Relaxed structures: ScHfTi2Sb2

In ScHfTi2Sb2, a fraction x of the Hf atoms was replaced by Zr. Every composition used one cell of 12 atoms with 2 of these sites, and the atoms and the lattice relaxed.

ScHfTi2Sb2 (I4mm), relaxed in rev-vdW-DF2 (VASP):
{"group": "I4mm", "cell": {"a": 3.972, "c": 15.425}, "sites": [["Hf", "2a", 0, 0, 0.6458], ["Sb", "2a", 0, 0, 0.1896], ["Sb", "2a", 0, 0, 0.455], ["Sc", "2a", 0, 0, 0.0009], ["Ti", "4b", 0, 0.5, 0.3215]]}

ScHfTi2Sb2 (started in I4mm), relaxed in MS0 (VASP):
{"group": "Fmm2", "cell": {"a": 5.623, "b": 5.624, "c": 15.419}, "sites": [["Hf", "4a", 0, 0, 0.6461], ["Sb", "4a", 0, 0, 0.1898], ["Sb", "4a", 0, 0, 0.4549], ["Sc", "4a", 0, 0, 0.0006], ["Ti", "8b", 0.25, 0.25, 0.3214]]}

ScHfTi2Sb2 (I4mm), relaxed in r2SCAN+SOC (our DFT code):
{"group": "I4mm", "cell": {"a": 3.988, "c": 15.427}, "sites": [["Hf", "2a", 0, 0, 0.6464], ["Sb", "2a", 0, 0, 0.1898], ["Sb", "2a", 0, 0, 0.4548], ["Sc", "2a", 0, 0, 0.0006], ["Ti", "4b", 0, 0.5, 0.3213]]}

ScHfTi2Sb2 (I4mm), relaxed in HSE06 (our DFT code):
{"group": "I4mm", "cell": {"a": 3.97, "c": 15.449}, "sites": [["Hf", "2a", 0, 0, 0.645], ["Sb", "2a", 0, 0, 0.1911], ["Sb", "2a", 0, 0, 0.4538], ["Sc", "2a", 0, 0, 0.0013], ["Ti", "4b", 0, 0.5, 0.3216]]}

ScHfTi2Sb2 (I4mm), relaxed in optB88-vdW (CP2K):
{"group": "I4mm", "cell": {"a": 4.01, "c": 15.52}, "sites": [["Hf", "2a", 0, 0, 0.6466], ["Sb", "2a", 0, 0, 0.1888], ["Sb", "2a", 0, 0, 0.4558], ["Sc", "2a", 0, 0, 0], ["Ti", "4b", 0, 0.5, 0.3215]]}

Sc2HfZrTi4Sb4 (Amm2), relaxed in PBEsol (our DFT code):
{"group": "Amm2", "cell": {"a": 5.582, "b": 5.582, "c": 15.384}, "sites": [["Hf", "2b", 0.5, 0, 0.8541], ["Sb", "2a", 0, 0, 0.5463], ["Sb", "2a", 0, 0, 0.8095], ["Sb", "2b", 0.5, 0, 0.0453], ["Sb", "2b", 0.5, 0, 0.3096], ["Sc", "2a", 0, 0, 0.999], ["Sc", "2b", 0.5, 0, 0.499], ["Ti", "8f", 0.2506, 0.2497, 0.6782], ["Zr", "2a", 0, 0, 0.3557]]}

Sc2HfZrTi4Sb4 (Amm2), relaxed in rev-vdW-DF2 (VASP):
{"group": "Amm2", "cell": {"a": 5.622, "b": 5.622, "c": 15.482}, "sites": [["Hf", "2b", 0.5, 0, 0.1462], ["Sb", "2a", 0, 0, 0.1901], ["Sb", "2a", 0, 0, 0.454], ["Sb", "2b", 0.5, 0, 0.69], ["Sb", "2b", 0.5, 0, 0.9552], ["Sc", "2a", 0, 0, 0.0009], ["Sc", "2b", 0.5, 0, 0.5009], ["Ti", "8f", 0.2507, 0.2497, 0.3217], ["Zr", "2a", 0, 0, 0.6444]]}

Sc2HfZrTi4Sb4 (Amm2), relaxed in MS0 (VASP):
{"group": "Amm2", "cell": {"a": 5.633, "b": 5.632, "c": 15.481}, "sites": [["Hf", "2b", 0.5, 0, 0.8534], ["Sb", "2a", 0, 0, 0.5463], ["Sb", "2a", 0, 0, 0.8095], ["Sb", "2b", 0.5, 0, 0.0449], ["Sb", "2b", 0.5, 0, 0.3096], ["Sc", "2a", 0, 0, 0.9994], ["Sc", "2b", 0.5, 0, 0.4994], ["Ti", "8f", 0.2506, 0.2497, 0.6783], ["Zr", "2a", 0, 0, 0.3555]]}

Sc2HfZrTi4Sb4 (Amm2), relaxed in r2SCAN+SOC (our DFT code):
{"group": "Amm2", "cell": {"a": 5.646, "b": 5.646, "c": 15.49}, "sites": [["Hf", "2b", 0.5, 0, 0.8532], ["Sb", "2a", 0, 0, 0.5463], ["Sb", "2a", 0, 0, 0.8096], ["Sb", "2b", 0.5, 0, 0.045], ["Sb", "2b", 0.5, 0, 0.3097], ["Sc", "2a", 0, 0, 0.9994], ["Sc", "2b", 0.5, 0, 0.4995], ["Ti", "8f", 0.2507, 0.2497, 0.6784], ["Zr", "2a", 0, 0, 0.3551]]}

Sc2HfZrTi4Sb4 (Amm2), relaxed in HSE06 (our DFT code):
{"group": "Amm2", "cell": {"a": 5.618, "b": 5.617, "c": 15.494}, "sites": [["Hf", "2b", 0.5, 0, 0.8546], ["Sb", "2a", 0, 0, 0.5469], ["Sb", "2a", 0, 0, 0.8086], ["Sb", "2b", 0.5, 0, 0.0461], ["Sb", "2b", 0.5, 0, 0.3086], ["Sc", "2a", 0, 0, 0.9987], ["Sc", "2b", 0.5, 0, 0.4988], ["Ti", "8f", 0.2504, 0.2497, 0.6783], ["Zr", "2a", 0, 0, 0.356]]}

Sc2HfZrTi4Sb4 (Amm2), relaxed in optB88-vdW (CP2K):
{"group": "Amm2", "cell": {"a": 5.674, "b": 5.674, "c": 15.584}, "sites": [["Hf", "2b", 0.5, 0, 0.8531], ["Sb", "2a", 0, 0, 0.5451], ["Sb", "2a", 0, 0, 0.8108], ["Sb", "2b", 0.5, 0, 0.044], ["Sb", "2b", 0.5, 0, 0.3108], ["Sc", "2a", 0, 0, 0.9999], ["Sc", "2b", 0.5, 0, 0.4999], ["Ti", "8f", 0.2506, 0.2497, 0.6782], ["Zr", "2a", 0, 0, 0.355]]}

ScZrTi2Sb2 (I4mm), relaxed in PBEsol (our DFT code):
{"group": "I4mm", "cell": {"a": 3.951, "c": 15.435}, "sites": [["Sb", "2a", 0, 0, 0.1909], ["Sb", "2a", 0, 0, 0.4539], ["Sc", "2a", 0, 0, 0.001], ["Ti", "4b", 0, 0.5, 0.322], ["Zr", "2a", 0, 0, 0.6446]]}

ScZrTi2Sb2 (I4mm), relaxed in r2SCAN+SOC (our DFT code):
{"group": "I4mm", "cell": {"a": 3.997, "c": 15.552}, "sites": [["Sb", "2a", 0, 0, 0.1909], ["Sb", "2a", 0, 0, 0.4539], ["Sc", "2a", 0, 0, 0.0005], ["Ti", "4b", 0, 0.5, 0.3219], ["Zr", "2a", 0, 0, 0.6452]]}
